Relaxed point defects in CuCd2AlS4 (I-4)

Each is one defect in a periodic cell, named by the atoms that it adds and removes. Nearby atoms may have rearranged, and its site needn't be the most stable one. Unless it was free, the lattice is the bulk crystal's, which may come from another functional.

Cd in place of one S atom (Al6Cd13Cu6S23, charge -2), relaxed in r2SCAN:
48
Lattice="2.8056 -8.4168 -5.4779 2.8056 8.4168 -5.4779 8.4168 -2.8056 5.4779" pbc="T T T"
Cd 5.553 -2.919 -8.335
Al 8.372 -0.031 -8.177
Cd 5.555 2.742 -8.192
S 3.861 4.219 -6.983
S 4.088 -1.468 -6.894
S 7.171 -4.125 -6.838
S 9.564 -1.405 -6.841
S 7.187 1.34 -6.837
Cd 5.619 -5.575 -5.523
Cd 11.2 -0.03 -5.485
Cu 8.361 2.823 -5.498
Cd 5.437 5.503 -5.496
Cu 8.371 -2.8 -5.368
Cd 5.553 -0.013 -5.39
S 9.887 -4.061 -4.156
S 9.956 1.741 -4.231
S 6.927 4.011 -4.156
S 6.924 -7.236 -4.057
S 4.155 -4.061 -4.1
S 12.596 -1.668 -4.13
S 4.282 1.795 -4.11
S 4.216 7.226 -4.084
S 6.928 -1.615 -4.03
Cd 2.856 0.14 -2.854
Cd 8.453 -5.583 -2.767
Al 11.287 -2.962 -2.79
Al 5.549 -2.838 -2.801
Cd 8.376 5.512 -2.706
Al 5.733 2.853 -2.498
Cd 9.225 0.567 -1.929
Cd 6.568 0.397 -1.8
S 10.203 4.276 -1.453
S 10.023 -7.068 -1.398
S 6.737 -4.2 -1.433
S 4.222 -1.551 -1.429
S 1.206 1.474 -1.428
S 10.29 -1.683 -1.289
Cd 7.941 2.848 -0.798
Cu 11.24 -5.627 -0.056
Cd 8.351 -2.745 -0.125
Cu 0.068 0.039 -0.007
Cu 11.157 0.048 0.068
Cu 5.222 -0.394 0.264
S 9.88 -4.323 1.263
S 9.628 1.256 1.283
S 6.992 -1.232 1.41
Al 8.487 -5.467 2.597
Al 8.419 0.032 2.69

Cd in place of one S atom (Al6Cd13Cu6S23, charge -4), loosely relaxed in r2SCAN:
48
Lattice="2.8056 -8.4168 -5.4779 2.8056 8.4168 -5.4779 8.4168 -2.8056 5.4779" pbc="T T T"
S 6.959 -1.096 -9.515
Cd 5.3 -2.623 -8.223
Al 8.354 -0.064 -8.046
S 7.197 -3.848 -7.19
S 3.964 4.292 -6.973
S 7.193 1.364 -6.763
S 9.631 -1.374 -6.724
S 3.854 -1.222 -6.749
Cd 6.287 -5.885 -5.869
Cu 8.424 -2.938 -5.486
Cu 2.859 -2.86 -5.298
Cd 5.606 0.03 -5.236
S 4.144 1.916 -4.505
S 4.428 -4.234 -4.269
S 7.053 4.218 -4.303
S 6.952 -1.805 -4.182
S 9.951 -3.934 -4.098
S 9.854 1.747 -4.064
S 12.59 -1.531 -4.044
S 6.998 -7.478 -3.883
Al 5.567 3.052 -3.034
Cd 8.606 -5.746 -2.939
Al 5.668 -3.039 -2.837
Cd 2.911 -5.555 -2.744
Al 11.159 -2.673 -2.699
Cd 7.974 0.211 -2.66
Cd 3.519 0.437 -2.454
Cd 8.352 5.427 -2.501
S 6.978 -4.303 -1.49
S 9.85 -1.322 -1.524
S 4.506 -1.728 -1.434
S 10.138 -7.058 -1.346
S 1.261 1.386 -1.323
Cd 6.01 1.378 -1.294
S 10.059 4.06 -1.236
Cu 10.973 0.149 -0.231
Cd 8.111 2.48 -0.153
Cu 5.661 -5.529 -0.063
Cu 11.147 -11.148 -0.012
Cd 8.518 -2.861 -0.012
Cd 2.638 -2.67 -0.04
Cd 8.408 -8.283 0.052
Cu 5.635 -0.513 0.309
S 9.981 -4.287 1.504
S 9.747 1.163 1.45
S 7.137 -1.459 1.628
Al 8.479 -5.465 2.677
Al 8.491 -0.095 2.828

Cd in place of one S atom (Al6Cd13Cu6S23, charge -1, atomic moments summing to 0.5 μB), loosely relaxed in r2SCAN:
48
Lattice="2.8056 -8.4168 -5.4779 2.8056 8.4168 -5.4779 8.4168 -2.8056 5.4779" pbc="T T T"
Cd 5.587 -2.825 -8.26
Al 8.371 -0.011 -8.191
Cd 5.582 2.801 -8.225
S 3.877 4.233 -6.969
S 4.031 -1.416 -6.893
S 7.178 1.36 -6.86
S 7.203 -4.122 -6.841
S 9.555 -1.386 -6.844
Cd 5.633 -5.571 -5.519
Cu 2.827 -2.817 -5.516
Cd 11.204 -0.019 -5.501
Cu 8.335 2.828 -5.504
Cd 5.501 5.525 -5.513
Cd 5.61 -0.048 -5.408
Cu 8.373 -2.765 -5.348
S 9.927 -4.125 -4.263
S 4.13 1.732 -4.306
S 9.918 1.728 -4.22
S 6.949 -7.238 -4.063
S 4.226 -3.995 -4.102
S 12.608 -1.639 -4.144
S 6.909 3.975 -4.106
S 4.233 7.227 -4.107
S 7.033 -1.519 -3.956
Al 11.276 -2.948 -2.865
Cd 8.469 -5.583 -2.782
Al 5.63 -2.79 -2.783
Cd 2.856 0.116 -2.829
Al 5.44 2.811 -2.747
Cd 8.339 5.532 -2.694
Cd 9.037 0.51 -2.131
Cd 6.428 0.772 -1.578
S 10.093 -1.674 -1.481
S 10.039 -7.057 -1.395
S 6.755 -4.219 -1.434
S 4.308 -1.5 -1.41
S 1.218 1.437 -1.385
S 10.131 4.257 -1.443
Cd 8.372 2.595 -0.39
Cu 11.035 -0.009 -0.158
Cd 8.36 -2.811 -0.081
Cu 0.04 0.012 -0.011
Cu 5.246 -0.471 0.374
S 9.871 -4.35 1.302
S 7.044 -1.261 1.447
S 9.773 1.178 1.392
Al 8.461 -5.493 2.62
Al 8.44 0.002 2.746

Cd in place of one S atom (Al6Cd13Cu6S23, charge -3, atomic moments summing to 0.5 μB), loosely relaxed in r2SCAN:
48
Lattice="2.8056 -8.4168 -5.4779 2.8056 8.4168 -5.4779 8.4168 -2.8056 5.4779" pbc="T T T"
Cd 5.406 -2.65 -8.248
Al 8.335 -0.074 -8.026
S 7.245 -3.92 -7.158
S 4.026 4.3 -6.958
S 3.845 -1.282 -6.831
S 7.169 1.372 -6.771
S 9.618 -1.403 -6.73
Cd 6.203 -5.865 -5.798
Cu 13.943 -2.817 -5.483
Cu 8.399 -2.902 -5.436
Cd 5.569 -0.06 -5.388
Cu 2.888 -2.852 -5.33
S 4.095 1.781 -4.505
S 4.475 -4.138 -4.233
S 9.962 -3.993 -4.162
S 9.967 1.785 -4.156
S 7.006 4.107 -4.245
S 7.027 -1.654 -4.123
S 12.618 -1.568 -4.06
S 4.205 7.293 -4.061
S 6.983 -7.398 -3.786
Al 5.478 2.882 -3.049
Cd 8.592 -5.652 -2.842
Cd 2.92 -5.536 -2.804
Al 5.729 -2.906 -2.811
Al 11.134 -2.694 -2.76
Cd 7.974 0.64 -2.777
Cd 3.157 0.287 -2.622
Cd 8.357 5.444 -2.55
S 9.823 -1.276 -1.645
S 6.94 -4.232 -1.434
S 4.593 -1.522 -1.379
S 10.135 -7.057 -1.333
S 1.237 1.392 -1.256
S 10.018 4.037 -1.254
Cd 5.934 1.332 -1.126
Cu 11.013 0.099 -0.305
Cu 5.64 -5.553 -0.053
Cd 8.576 -2.791 -0.072
Cd 2.767 -2.679 -0.05
Cd 8.183 2.291 -0.101
Cd 8.433 -8.365 0.028
Cu 5.451 -0.516 0.562
S 9.99 -4.278 1.482
S 9.85 1.09 1.478
S 7.172 -1.443 1.611
Al 8.496 -5.464 2.711
Al 8.504 -0.073 2.845

Cd in place of one Al atom (Al5Cd13Cu6S24, charge -1), loosely relaxed in r2SCAN:
48
Lattice="2.8056 -8.4168 -5.4779 2.8056 8.4168 -5.4779 8.4168 -2.8056 5.4779" pbc="T T T"
Cu 5.611 -0.007 -10.945
Cd 5.626 -2.804 -8.181
Al 8.419 -0.01 -8.212
Cd 5.595 2.806 -8.168
S 3.946 -1.398 -6.892
S 9.61 -1.374 -6.853
S 7.24 1.361 -6.861
S 3.957 4.247 -6.856
S 7.124 -4.097 -6.681
Cd 5.579 -0.029 -5.513
Cd 5.586 -5.595 -5.44
Cu 8.419 -2.733 -5.419
S 4.084 1.506 -4.267
S 7.136 4.108 -4.267
S 6.985 -7.258 -4.093
S 9.867 -3.978 -4.133
S 6.971 -1.576 -4.076
S 12.611 -1.618 -4.086
S 9.839 1.621 -4.116
S 4.234 7.232 -4.09
S 4.192 -3.974 -4.048
Cd 8.455 -5.622 -2.803
Al 11.216 -2.811 -2.758
Cd 2.784 -0.008 -2.786
Al 5.606 -2.775 -2.743
Cd 8.397 0.036 -2.723
Cd 5.609 2.803 -2.744
Al 11.197 2.801 -2.744
Cd 8.414 5.601 -2.746
S 6.839 -4.175 -1.461
S 10.049 -7.046 -1.391
S 4.428 -1.393 -1.402
S 10.008 -1.448 -1.443
S 1.194 1.414 -1.354
S 10.047 4.182 -1.375
S 6.907 1.299 -1.197
Cu 5.675 -5.606 -0.082
Cu 11.149 -0.01 -0.071
Cd 8.426 -8.417 -0.002
Cu 11.212 -5.617 0.008
Cd 2.813 -2.78 -0.028
Cd 8.411 -2.803 -0.022
Cd 8.469 2.778 0.026
Cu 5.616 -0.075 0.074
S 9.757 -4.45 1.369
S 7.088 -1.212 1.433
S 9.84 1.166 1.42
Al 8.457 -0.008 2.76

Al in place of one S atom (Al7Cd12Cu6S23, charge +1), relaxed in r2SCAN:
48
Lattice="2.8056 -8.4168 -5.4779 2.8056 8.4168 -5.4779 8.4168 -2.8056 5.4779" pbc="T T T"
Cd 5.576 -2.72 -8.307
S 7.193 -4.055 -6.86
S 4.003 -1.367 -6.894
S 9.61 -1.34 -6.865
S 7.256 1.417 -6.878
S 4.037 4.286 -6.894
Cd 5.607 -5.483 -5.519
Cu 2.868 -2.789 -5.477
Cd 5.642 0.004 -5.521
Cu 8.448 -2.725 -5.383
Cd 5.644 5.605 -5.443
S 9.949 -4.12 -4.3
S 4.11 1.67 -4.331
S 7.003 -7.127 -4.071
S 12.633 -1.607 -4.133
S 9.864 1.673 -4.094
S 4.295 7.282 -4.145
S 4.301 -3.883 -4.035
S 7.119 -1.412 -3.984
S 6.929 3.915 -4.045
Al 11.258 -2.888 -2.879
Cd 2.832 -5.589 -2.773
Al 5.764 -2.728 -2.755
Cd 2.762 0.14 -2.835
Al 5.296 2.845 -2.804
Al 5.621 -8.384 -2.728
Cd 8.536 -5.518 -2.731
Cd 8.362 5.488 -2.62
Cd 8.554 0.265 -2.404
S 10.072 -1.538 -1.51
S 10.067 -7.021 -1.351
S 6.815 -4.168 -1.376
S 4.595 -1.211 -1.411
Al 6.076 0.859 -1.436
S 1.208 1.435 -1.311
S 10.018 4.094 -1.319
Cd 8.38 2.351 -0.291
Cu 11.112 0.044 -0.205
Cd 8.503 -2.838 -0.05
Cd 8.412 -8.392 0.017
Cu 5.609 -5.584 0.009
Cu 11.193 5.582 -0.021
Cu 5.413 -0.366 0.592
S 9.861 -4.412 1.392
S 9.827 1.127 1.413
S 7.141 -1.337 1.517
Al 8.447 -5.558 2.723
Al 8.457 0.012 2.81

Al in place of one S atom (Al7Cd12Cu6S23, charge +3), loosely relaxed in r2SCAN:
48
Lattice="2.8056 -8.4168 -5.4779 2.8056 8.4168 -5.4779 8.4168 -2.8056 5.4779" pbc="T T T"
Cd 5.704 -2.796 -8.135
S 3.954 -1.399 -6.892
S 7.311 1.468 -6.9
S 7.343 -4.244 -6.769
S 9.604 -1.302 -6.845
S 4.035 4.228 -6.826
Cd 5.671 -0.003 -5.806
Cd 5.616 -5.619 -5.489
Cu 2.819 -2.814 -5.498
Cu 8.496 -2.719 -5.478
Cu 2.849 2.79 -5.471
Cu 13.971 -2.809 -5.445
Cd 5.525 5.599 -5.351
S 7.036 -7.216 -4.147
S 4.252 -3.973 -4.145
S 9.806 -3.929 -4.066
S 12.592 -1.597 -4.072
S 9.848 1.657 -4.058
S 7.068 4.034 -4.09
S 4.226 7.289 -4.073
S 6.933 -1.406 -3.954
S 4.357 1.494 -3.98
Al 5.654 -8.367 -2.76
Cd 2.83 -5.583 -2.782
Al 5.629 -2.892 -2.778
Al 5.662 2.94 -2.769
Cd 8.425 -5.619 -2.733
Al 11.214 -2.747 -2.722
Cd 2.494 0.034 -2.75
Al 11.248 2.798 -2.707
Al 5.853 0.217 -2.522
Cd 8.582 0.26 -2.434
S 4.435 -1.346 -1.503
S 10.032 -7.007 -1.379
S 6.793 -4.19 -1.394
S 10.048 4.211 -1.406
S 10.057 -1.429 -1.285
S 1.11 1.48 -1.313
Cd 8.431 -8.379 0.032
Cu 5.65 -5.596 0.023
Cd 8.41 -2.868 -0.003
Cu 5.501 -0.225 0.143
Cd 8.736 3.059 0.345
S 9.798 -4.491 1.359
S 7.111 -1.172 1.36
S 9.904 1.155 1.441
Cd 5.63 -2.704 2.786
Al 8.409 0.054 2.765

Al in place of one S atom (Al7Cd12Cu6S23, charge +5), relaxed in r2SCAN:
48
Lattice="2.8056 -8.4168 -5.4779 2.8056 8.4168 -5.4779 8.4168 -2.8056 5.4779" pbc="T T T"
S 6.971 -1.073 -9.553
Cd 5.715 -2.699 -8.057
S 9.678 -1.229 -6.892
S 7.29 1.48 -6.91
S 4.001 4.209 -6.915
S 7.333 -4.126 -6.656
S 4.045 -1.392 -6.749
Cu 8.985 -2.937 -5.712
Cd 5.706 0.08 -5.712
Cd 5.602 -5.611 -5.48
Cu 2.852 -2.828 -5.468
Cu 13.907 -2.795 -5.477
Cd 5.322 5.573 -5.324
S 7.022 -7.213 -4.172
S 4.275 -3.965 -4.125
S 12.558 -1.585 -4.084
S 9.796 1.673 -4.119
S 7.044 4.099 -4.137
S 9.895 -3.962 -4.001
S 6.858 -1.288 -3.691
S 4.456 1.462 -3.651
Cd 9.102 -0.296 -2.906
Al 5.424 3.349 -2.908
Al 5.626 -8.349 -2.776
Cd 2.834 -5.607 -2.83
Cd 8.428 -5.64 -2.773
Al 5.603 -2.99 -2.667
Al 11.346 -2.821 -2.664
Al 11.203 2.79 -2.75
Cd 2.25 -0.037 -2.639
Al 5.537 -0.041 -2.432
S 10.04 4.258 -1.494
S 10.08 -6.932 -1.41
S 6.826 -4.252 -1.358
S 4.266 -1.51 -1.387
S 1.052 1.553 -1.276
S 10.19 -1.59 -1.165
Cu 10.967 0.243 -0.213
Cd 8.513 -8.297 -0.029
Cu 5.591 -5.589 -0.002
Cd 8.392 -2.906 0.017
Cu 5.379 -0.347 0.186
Cd 8.88 3.132 0.357
S 9.793 -4.535 1.334
S 7.17 -1.08 1.26
S 9.983 1.219 1.498
Cd 5.674 -2.618 2.701
Al 8.427 0.119 2.738

Al in place of one S atom (Al7Cd12Cu6S23, charge -1), loosely relaxed in r2SCAN:
48
Lattice="2.8056 -8.4168 -5.4779 2.8056 8.4168 -5.4779 8.4168 -2.8056 5.4779" pbc="T T T"
Cd 5.589 -2.678 -8.237
Cd 5.615 2.807 -8.187
S 7.185 -4.136 -6.961
S 9.653 -1.348 -6.901
S 4.042 4.325 -6.877
S 3.99 -1.347 -6.828
S 7.238 1.382 -6.829
Cu 8.535 -2.881 -5.596
Cd 5.636 -5.501 -5.535
Cu 2.796 -2.788 -5.453
Cd 5.643 -0.003 -5.388
S 7.008 -1.786 -4.27
S 4.094 1.665 -4.317
S 6.965 -7.149 -4.05
S 4.217 -3.967 -4.052
S 9.913 -3.908 -4.081
S 12.657 -1.607 -4.112
S 9.871 1.634 -4.107
S 6.935 3.958 -4.112
S 4.283 7.286 -4.129
Cd 8.506 -5.533 -2.766
Al 5.685 -2.784 -2.785
Cd 2.819 0.091 -2.808
Al 5.418 2.739 -2.811
Al 5.607 -8.386 -2.715
Al 11.285 -2.772 -2.734
Cd 8.309 -0.058 -2.724
Cd 8.402 5.457 -2.67
S 10.113 -1.395 -1.451
S 10.062 -7.026 -1.382
S 6.809 -4.157 -1.38
S 4.55 -1.287 -1.423
Al 6.623 1.156 -1.36
S 1.209 1.423 -1.335
S 9.98 4.065 -1.284
Cd 8.495 -2.745 -0.1
Cu 11.144 0.145 -0.122
Cd 8.431 -8.392 0.021
Cu 5.63 -5.587 0.018
Cd 2.892 -2.743 -0.014
Cu 11.194 5.572 -0.045
Cd 8.185 2.536 0.074
Cu 5.428 -0.287 0.417
S 9.786 -4.381 1.393
S 7.11 -1.29 1.493
S 9.869 1.181 1.479
Al 8.392 -5.579 2.737
Al 8.475 0.013 2.781

Al in place of one S atom (Al7Cd12Cu6S23, charge -3), loosely relaxed in r2SCAN:
48
Lattice="2.8056 -8.4168 -5.4779 2.8056 8.4168 -5.4779 8.4168 -2.8056 5.4779" pbc="T T T"
Cd 5.465 -2.81 -8.304
Cd 5.618 2.767 -8.226
Al 8.336 -0.047 -8.096
S 7.19 -4.109 -7.028
S 3.967 4.232 -6.976
S 3.964 -1.364 -6.866
S 9.601 -1.408 -6.82
S 7.146 1.333 -6.781
Cd 5.832 -5.612 -5.57
Cu 8.425 -2.92 -5.495
Cu 2.816 -2.822 -5.463
Cd 5.545 -0.033 -5.325
S 4.099 1.763 -4.335
S 4.244 -4.105 -4.17
S 6.957 -1.762 -4.21
S 9.946 1.718 -4.234
S 6.915 4.023 -4.217
S 9.921 -4.014 -4.139
S 12.62 -1.651 -4.124
S 4.235 7.216 -4.065
S 6.879 -7.233 -3.892
Cd 8.537 -5.611 -2.801
Al 5.595 -2.859 -2.839
Al 11.204 -2.818 -2.765
Cd 2.919 0.089 -2.849
Al 5.587 2.746 -2.792
Cd 8.305 0.304 -2.7
Cd 8.311 5.287 -2.533
S 6.808 -4.197 -1.458
S 4.407 -1.483 -1.499
S 10.015 -1.412 -1.529
S 10.092 -7.085 -1.381
S 1.307 1.424 -1.354
Al 6.311 0.958 -1.33
S 10.188 4.109 -1.305
Cd 8.091 2.563 -0.471
Cu 5.584 -5.568 -0.051
Cd 2.76 -2.767 -0.112
Cd 8.373 -2.692 -0.125
Cu 11.046 0.096 -0.146
Cd 8.437 -8.435 -0.017
Cu 0.083 0.016 -0.008
Cu 5.829 0.093 0.719
S 9.827 -4.334 1.296
S 9.683 1.183 1.345
S 7.068 -1.457 1.688
Al 8.47 -5.538 2.65
Al 8.483 -0.058 2.761

Al in place of one S atom (Al7Cd12Cu6S23, charge +2, atomic moments summing to 0.6 μB), loosely relaxed in r2SCAN:
48
Lattice="2.8056 -8.4168 -5.4779 2.8056 8.4168 -5.4779 8.4168 -2.8056 5.4779" pbc="T T T"
Cd 5.641 -2.789 -8.216
S 7.264 -4.267 -6.858
S 4.015 -1.406 -6.876
S 9.644 -1.312 -6.865
S 7.254 1.403 -6.851
S 4.007 4.281 -6.891
Cu 8.872 -3.108 -5.824
Cd 5.621 -0.002 -5.57
Cd 5.583 -5.57 -5.46
Cu 2.825 -2.808 -5.501
Cu 14.017 -2.805 -5.478
Cu 8.415 2.811 -5.461
Cd 11.228 0.025 -5.405
Cd 5.538 5.569 -5.361
S 4.136 1.657 -4.261
S 6.978 -7.176 -4.071
S 9.912 -4.087 -4.137
S 4.266 -3.904 -4.08
S 12.64 -1.602 -4.095
S 9.884 1.711 -4.09
S 6.992 3.954 -4.063
S 4.236 7.272 -4.083
S 6.932 -1.172 -3.66
Al 5.473 2.796 -2.857
Al 11.292 -2.841 -2.8
Cd 2.651 0.155 -2.838
Al 5.605 -8.39 -2.722
Cd 2.844 -5.586 -2.743
Cd 8.422 -5.577 -2.696
Al 5.617 -2.762 -2.706
Cd 8.428 5.607 -2.705
Al 6.101 0.318 -2.094
Cd 8.855 0.595 -2.066
S 10.022 -7.016 -1.359
S 6.753 -4.161 -1.374
S 10.073 -1.533 -1.433
S 4.373 -1.294 -1.388
S 10.058 4.195 -1.368
S 1.147 1.472 -1.33
Cd 8.433 -2.836 -0.055
Cu 11.121 0.044 -0.147
Cd 8.426 2.672 -0.086
Cu 5.42 -0.27 0.33
S 9.851 -4.396 1.342
S 7.111 -1.21 1.394
S 9.835 1.165 1.419
Al 8.473 -5.519 2.706
Al 8.411 0.051 2.781

Al in place of one S atom (Al7Cd12Cu6S23, charge -2, atomic moments summing to 0.5 μB), loosely relaxed in r2SCAN:
48
Lattice="2.8056 -8.4168 -5.4779 2.8056 8.4168 -5.4779 8.4168 -2.8056 5.4779" pbc="T T T"
Cd 5.537 -2.754 -8.296
Al 8.347 -0.021 -8.154
S 7.184 -4.155 -7.003
S 3.948 -1.379 -6.891
S 9.599 -1.392 -6.875
S 4.01 4.296 -6.943
S 7.156 1.354 -6.83
Cd 5.72 -5.579 -5.557
Cu 8.465 -2.927 -5.544
Cd 5.584 -0.069 -5.415
S 4.092 1.677 -4.377
S 9.948 -4.034 -4.195
S 7.035 -1.731 -4.232
S 12.641 -1.646 -4.152
S 9.902 1.666 -4.216
S 6.896 3.961 -4.153
S 4.239 -4.015 -4.136
S 4.264 7.222 -4.126
S 6.878 -7.163 -3.928
Cd 2.841 0.068 -2.865
Cd 2.796 -5.617 -2.767
Cd 8.517 -5.529 -2.761
Al 5.652 -2.793 -2.847
Al 11.227 -2.82 -2.818
Al 5.453 2.693 -2.822
Cd 8.317 0.26 -2.673
Cd 8.336 5.373 -2.613
S 10.032 -1.422 -1.561
S 4.547 -1.312 -1.51
S 10.091 -7.07 -1.388
S 6.783 -4.161 -1.425
Al 6.189 0.816 -1.409
S 1.252 1.352 -1.309
S 9.951 3.972 -1.287
Cu 11.106 0.081 -0.213
Cd 2.899 -2.73 -0.111
Cd 8.402 -2.681 -0.125
Cd 8.019 2.194 -0.129
Cu 11.173 5.487 -0.072
Cd 8.43 -8.439 -0.035
Cu 5.571 -5.585 -0.037
Cu 11.202 -5.597 0.022
Cu 6.099 0.525 0.913
S 9.752 -4.356 1.327
S 9.828 1.099 1.429
S 7.074 -1.368 1.626
Al 8.387 -5.568 2.689
Al 8.507 -0.078 2.807

Al in place of one Cu atom (Al7Cd12Cu5S24, charge +2), loosely relaxed in r2SCAN:
48
Lattice="2.8056 -8.4168 -5.4779 2.8056 8.4168 -5.4779 8.4168 -2.8056 5.4779" pbc="T T T"
Cd 5.55 -2.877 -8.175
S 7.236 -4.223 -6.874
S 4.002 -1.374 -6.871
S 9.545 -1.371 -6.872
S 7.213 1.394 -6.859
S 3.97 4.209 -6.86
Cu 8.389 -2.802 -5.478
Cd 5.611 0.002 -5.456
Cu 8.414 2.806 -5.478
Cd 5.684 -5.557 -5.405
S 12.619 -1.625 -4.166
S 7.005 -7.249 -4.098
S 4.236 -3.957 -4.111
S 9.842 -3.978 -4.126
S 6.992 -1.621 -4.097
S 4.229 1.632 -4.088
S 9.839 1.653 -4.069
S 6.996 3.976 -4.08
S 4.201 7.24 -4.141
Cd 2.885 -0.054 -2.785
Al 5.613 -8.353 -2.726
Cd 2.854 -5.551 -2.723
Cd 8.412 -5.588 -2.738
Al 11.207 -2.856 -2.739
Al 5.631 -2.798 -2.735
Cd 8.415 -0.01 -2.745
Al 5.613 2.795 -2.727
S 10.051 -7.028 -1.383
S 6.787 -4.19 -1.379
S 4.448 -1.434 -1.36
S 10.076 -1.429 -1.425
S 6.796 1.416 -1.382
S 1.183 1.4 -1.335
S 10.045 4.2 -1.341
Cd 8.337 -8.333 -0.08
Cd 2.855 -2.883 -0.068
Cd 8.434 -2.801 -0.053
Cu 11.224 -5.591 -0.007
Cu 5.629 -0.01 0.004
Cu 11.222 -0.038 -0.003
Cd 8.361 2.732 0.069
S 9.802 -4.412 1.375
S 7.044 -1.209 1.377
S 9.795 1.118 1.388
Al 8.473 -5.625 2.715
Cd 5.542 -2.752 2.69
Al 8.362 0 2.728
Al 8.417 -2.809 5.468

Al in place of one Cd atom (Al7Cd11Cu6S24, charge +1), loosely relaxed in r2SCAN:
48
Lattice="2.8056 -8.4168 -5.4779 2.8056 8.4168 -5.4779 8.4168 -2.8056 5.4779" pbc="T T T"
Cd 5.64 -2.82 -8.194
Al 8.389 -0.056 -8.168
Cd 5.586 2.808 -8.196
S 7.257 -4.292 -6.873
S 3.97 4.235 -6.856
S 9.613 -1.386 -6.825
S 4.134 -1.226 -6.736
S 7.084 1.234 -6.724
Cd 5.617 -5.649 -5.478
Cu 2.874 -2.763 -5.476
Cu 8.393 -2.8 -5.474
Al 5.614 -0.006 -5.479
Cu 2.832 2.735 -5.488
Cu 8.362 2.796 -5.507
S 6.843 -1.504 -4.237
S 4.381 1.478 -4.237
S 4.224 -4.021 -4.099
S 9.865 -3.97 -4.061
S 12.618 -1.62 -4.103
S 9.845 1.639 -4.142
S 6.989 4 -4.109
S 4.217 7.23 -4.084
S 6.945 -7.245 -4.019
Al 5.549 -2.78 -2.764
Cd 2.79 -0.023 -2.781
Cd 8.419 0.032 -2.784
Al 5.664 2.776 -2.763
Cd 8.424 -5.611 -2.727
Al 11.239 -2.753 -2.721
S 10.11 -6.993 -1.393
S 6.742 -4.173 -1.433
S 4.421 -1.395 -1.385
S 9.991 -1.425 -1.393
S 1.205 1.412 -1.408
S 6.798 1.407 -1.372
S 10.044 4.179 -1.388
Cd 8.466 -8.384 -0.028
Cd 2.794 -2.792 -0.013
Cd 8.359 -2.817 -0.001
Cu 0.008 -0.001 -0.014
Cu 5.582 0.021 0.04
Cd 8.432 2.802 0.006
S 9.783 -4.438 1.345
S 7.036 -1.159 1.39
S 9.852 1.173 1.385
Al 8.41 -5.611 2.724
Cd 5.622 -2.801 2.741
Al 8.446 0.007 2.73

Cd in place of one Cu atom (Al12Cd25Cu11S48, charge +1), relaxed in r2SCAN:
96
Lattice="-8.4168 -8.4168 -5.4779 8.4168 -8.4168 -5.4779 5.6112 -5.6112 10.9559" pbc="T T T"
Cd 0.044 -13.948 -8.131
S 1.623 -15.47 -6.851
S 3.962 -12.622 -6.884
S -1.636 -12.581 -6.826
Cu 2.812 -19.637 -5.468
Cu 2.794 -14.029 -5.472
Cd 0.007 -11.2 -5.457
Cu -2.799 -8.419 -5.473
Cd 5.526 -11.278 -5.431
S -1.372 -15.207 -4.094
S 4.228 -15.199 -4.102
S 6.981 -12.856 -4.105
S 1.377 -12.845 -4.097
S -1.38 -9.585 -4.087
S 4.224 -9.582 -4.089
S -4.231 -7.25 -4.09
S 1.377 -7.234 -4.104
S -6.889 -9.737 -3.986
S 6.882 -7.095 -3.984
Cd 2.795 -16.819 -2.757
Al 0.006 -14.029 -2.742
Al 5.6 -14.031 -2.741
Cd 8.369 -11.3 -2.658
Cd -2.789 -11.216 -2.731
Cd 2.792 -11.224 -2.728
Al -5.565 -8.41 -2.688
Al 0.004 -8.408 -2.742
Al 5.557 -8.423 -2.687
Cd -2.791 -5.608 -2.742
Cd 2.801 -5.624 -2.747
S 4.439 -18.25 -1.399
S 1.183 -15.405 -1.383
S 6.783 -15.407 -1.395
S -1.166 -12.65 -1.386
S 4.441 -12.638 -1.393
S -4.406 -9.793 -1.351
S 1.18 -9.784 -1.387
S 6.787 -9.783 -1.375
S -1.169 -7.021 -1.393
S 1.168 -4.181 -1.393
S 4.405 -7.033 -1.347
Cd 2.745 -19.559 -0.056
Cd 2.87 -2.881 -0.053
Cu -0.003 -16.828 -0.008
Cu 5.608 -16.825 -0.011
Cd -2.801 -14.023 -0.03
Cd 2.827 -14.031 -0.024
Cd 8.392 -14.034 -0.003
Cu 0.005 -11.217 -0.016
Cu 5.612 -11.223 0.004
Cd -2.789 -8.38 -0.001
Cd 2.782 -8.422 0.027
Cd 8.414 -8.42 0.023
Cu 0.001 -5.608 -0.001
Cu 5.613 -5.616 0.016
S 1.451 -12.389 1.343
S 1.409 -17.993 1.4
S 7.034 -18 1.374
S 4.186 -15.657 1.376
S 9.782 -15.671 1.351
S -4.166 -12.403 1.376
S 7.036 -12.402 1.382
S -1.414 -10.02 1.353
S 4.191 -10.04 1.378
S 9.798 -10.048 1.383
S 1.423 -6.77 1.387
S 4.201 -4.44 1.407
Cd 0.082 -14.067 2.646
Al 2.82 -16.832 2.737
Al 8.412 -16.821 2.736
Cd 5.608 -14.028 2.733
Cd 11.139 -13.977 2.651
Al -2.81 -11.169 2.686
Al 2.818 -11.226 2.724
Al 8.404 -11.213 2.732
Cd 0.001 -8.403 2.732
Cd 5.611 -8.413 2.734
Al 2.805 -5.613 2.748
S -1.483 -12.496 3.981
S 1.639 -15.451 4.095
S 7.237 -15.451 4.091
S 3.974 -12.613 4.084
S 9.581 -12.594 4.096
S 1.642 -9.831 4.066
S 7.238 -9.839 4.092
S 3.989 -6.989 4.094
S 1.637 -4.245 4.127
Cd 5.618 -11.245 5.443
Cu 8.409 -14.026 5.477
Cd 0.081 -11.159 5.527
Cu 2.812 -8.418 5.461
S 4.235 -9.619 6.819
S 6.976 -7.234 6.847
Al 5.618 -8.463 8.16
S 4.287 -7.139 9.457
Cd 5.61 -5.609 10.952
